Relaxed structures: Im-3m K(110) on P6/mmm TaB2(10-11)

2 cells of K(110) on 3 of TaB2(10-11), with [1-11] along [2-1-1-3]; the film is strained by +0.6% and −1.8% in the plane and +0.4% along its normal. The learned potential PET-MAD placed the film on the substrate, for up to three pairs of terminations. DFT then relaxed up to 6 Å on each side of the interface, with the rest of the substrate held and the rest of the film rigid, and the same atoms of each slab alone.

The interface (B36K8Ta18), relaxed in r2SCAN+rVV10:
62
Lattice="1.541 4.2523 0 -7.7049 4.2523 0 0 0 38.4" pbc="T T F"
B -3.08 1.838 6.788
B 0.002 1.838 6.788
B -4.621 6.091 6.788
B -1.54 2.491 7.063
B -6.163 6.744 7.063
B -3.081 6.744 7.063
Ta -6.163 4.311 7.194
Ta -3.081 4.311 7.194
Ta 0.001 4.311 7.194
B -4.622 3.587 8.829
B -1.54 3.587 8.829
B -6.163 7.839 8.829
Ta -3.08 1.771 9.184
Ta 0.001 1.771 9.184
Ta -4.621 6.023 9.184
B -6.164 4.177 9.508
B -3.082 4.177 9.508
B 0 4.177 9.508
B -1.541 1.073 10.899
B -6.164 5.325 10.899
B -3.082 5.325 10.899
Ta -4.623 3.482 11.241
Ta -1.541 3.482 11.241
Ta -6.163 7.734 11.241
B 0 1.632 11.59
B -4.623 5.884 11.59
B -1.541 5.884 11.59
B -3.082 2.749 12.975
B 0 2.749 12.975
B -4.623 7.001 12.975
Ta -1.539 0.902 13.312
Ta -6.161 5.155 13.308
Ta -3.077 5.152 13.31
B -4.621 3.311 13.675
B -1.54 3.312 13.678
B -6.164 7.566 13.67
B -0.003 0.205 15.07
B -4.626 4.463 15.069
B -1.545 4.461 15.077
Ta -3.085 2.619 15.391
Ta -0.004 2.623 15.377
Ta -4.624 6.877 15.371
B -6.167 5.055 15.729
B -3.083 5.054 15.747
B -0.004 5.056 15.749
Ta 0.014 0.087 17.366
B -1.538 1.915 17.394
Ta -1.544 4.348 17.382
Ta -4.633 4.351 17.362
B -3.079 6.168 17.391
B -6.162 6.159 17.541
B -3.084 2.531 17.844
B 0.001 2.548 17.793
B -4.622 6.798 17.78
K -1.039 1.866 20.46
K -3.583 6.247 20.467
K -6.467 4.464 24.153
K -1.889 4.309 24.262
K -0.321 2.262 27.923
K -3.403 6.515 27.923
K -6.484 4.387 31.681
K -1.861 4.387 31.681

The strained slab of Im-3m K(110) alone (K8), relaxed in r2SCAN+rVV10:
8
Lattice="1.541 4.2523 0 -7.7049 4.2523 0 0 0 25.6" pbc="T T F"
K -0.535 2.036 7.21
K -3.612 6.377 7.194
K -6.448 4.402 10.943
K -1.821 4.409 10.932
K -0.317 2.27 14.648
K -3.399 6.522 14.648
K -6.479 4.395 18.406
K -1.856 4.395 18.406
